Relaxed crystal structures

Pd2CuSb (Fm-3m), relaxed in r2SCAN:
{"group": "Fm-3m", "cell": {"a": 6.315}, "sites": [["Sb", "4a", 0, 0, 0], ["Cu", "4b", 0.5, 0.5, 0.5], ["Pd", "8c", 0.25, 0.25, 0.25]]}

PdCuSb2 (P-3m1), relaxed in r2SCAN:
{"group": "P-3m1", "cell": {"a": 4.187, "c": 5.288}, "sites": [["Cu", "1a", 0, 0, 0], ["Pd", "1b", 0, 0, 0.5], ["Sb", "2d", "1/3", "2/3", 0.252]]}

Cu3SbTe (P4/nmm), relaxed in r2SCAN:
{"group": "P4/nmm", "origin": 2, "cell": {"a": 4.011, "c": 12.027}, "sites": [["Cu", "4f", 0.75, 0.25, 0.2498], ["Cu", "2c", 0.25, 0.25, 0.8806], ["Sb", "2c", 0.25, 0.25, 0.0985], ["Te", "2c", 0.25, 0.25, 0.6146]]}

Cu2SbTe2 (Pnma), relaxed in r2SCAN:
{"group": "Pnma", "cell": {"a": 21.095, "b": 4.239, "c": 6.005}, "sites": [["Cu", "4c", 0.1093, 0.25, 0.0978], ["Cu", "4c", 0.2036, 0.75, 0.5919], ["Sb", "4c", 0.0113, 0.25, 0.3425], ["Te", "4c", 0.1096, 0.75, 0.8643], ["Te", "4c", 0.2026, 0.25, 0.3607]]}

Cu7Sb2Te2 (P4mm), relaxed in r2SCAN:
{"group": "P4mm", "cell": {"a": 4.023, "c": 12.02}, "sites": [["Cu", "2c", 0.5, 0, 0.2517], ["Cu", "2c", 0.5, 0, 0.7508], ["Cu", "1a", 0, 0, 0.8834], ["Cu", "1b", 0.5, 0.5, 0.1163], ["Cu", "1a", 0, 0, 0.3916], ["Sb", "1a", 0, 0, 0.1027], ["Sb", "1b", 0.5, 0.5, 0.8991], ["Te", "1a", 0, 0, 0.615], ["Te", "1b", 0.5, 0.5, 0.4018]]}

CuSbTe (P-3m1), relaxed in r2SCAN:
{"group": "P-3m1", "cell": {"a": 4.291, "c": 10.615}, "sites": [["Sb", "2d", "1/3", "2/3", 0.0716], ["Cu", "2d", "1/3", "2/3", 0.3113], ["Te", "2c", 0, 0, 0.3646]]}

Cu3Sb2Te3 (Pmmn), relaxed in r2SCAN:
{"group": "Pmmn", "origin": 2, "cell": {"a": 16.973, "b": 4.264, "c": 6.063}, "sites": [["Cu", "4f", 0.1356, 0.25, 0.0978], ["Cu", "2b", 0.25, 0.75, 0.5939], ["Sb", "4f", 0.0145, 0.25, 0.3449], ["Te", "4f", 0.8659, 0.25, 0.1305], ["Te", "2a", 0.25, 0.25, 0.3649]]}

Cu5Sb4Te5 (Imm2), relaxed in r2SCAN:
{"group": "Imm2", "cell": {"a": 29.872, "b": 4.298, "c": 6.082}, "sites": [["Te", "2a", 0, 0, 0.365], ["Cu", "2b", 0, 0.5, 0.5917], ["Cu", "4c", 0.0645, 0, 0.0944], ["Te", "4c", 0.4342, 0, 0.3698], ["Sb", "4c", 0.1325, 0, 0.3448], ["Sb", "4c", 0.3506, 0, 0.1519], ["Cu", "4c", 0.2828, 0, 0.4078], ["Te", "4c", 0.2176, 0, 0.1336]]}

Cu2SbTe2 (R-3m), relaxed in r2SCAN:
{"group": "R-3m", "cell": {"a": 4.228, "c": 52.006}, "sites": [["Sb", "6c", 0, 0, 0.3184], ["Cu", "6c", 0, 0, 0.2689], ["Te", "6c", 0, 0, 0.0767], ["Cu", "6c", 0, 0, 0.1258], ["Te", "6c", 0, 0, 0.4731]]}

Cu5Sb4Te5 (R3m), relaxed in r2SCAN:
{"group": "R3m", "cell": {"a": 4.27, "c": 73.753}, "sites": [["Sb", "3a", 0, 0, 0.6667], ["Sb", "3a", 0, 0, 0.3541], ["Cu", "3a", 0, 0, 0.3888], ["Te", "3a", 0, 0, 0.0634], ["Te", "3a", 0, 0, 0.1022], ["Cu", "3a", 0, 0, 0.7769], ["Sb", "3a", 0, 0, 0.8116], ["Sb", "3a", 0, 0, 0.4991], ["Cu", "3a", 0, 0, 0.5339], ["Te", "3a", 0, 0, 0.2085], ["Cu", "3a", 0, 0, 0.2433], ["Te", "3a", 0, 0, 0.9189], ["Te", "3a", 0, 0, 0.9574], ["Cu", "3a", 0, 0, 0.6321]]}
